Relaxed crystal structures

SrAg2O2 (I41/amd), no spin, relaxed in r2SCAN:
{"group": "I4_1/amd", "origin": 2, "cell": {"a": 5.613, "c": 10.588}, "sites": [["Sr", "4a", 0, 0.75, 0.125], ["Ag", "8d", 0, 0, 0.5], ["O", "8e", 0, 0.25, 0.1036]]}

RaAg2S2 (I41/amd), relaxed in r2SCAN:
{"group": "I4_1/amd", "origin": 2, "cell": {"a": 6.587, "c": 13.171}, "sites": [["Ag", "8c", 0, 0, 0], ["Ra", "4b", 0, 0.25, 0.375], ["S", "8e", 0, 0.25, 0.1296]]}
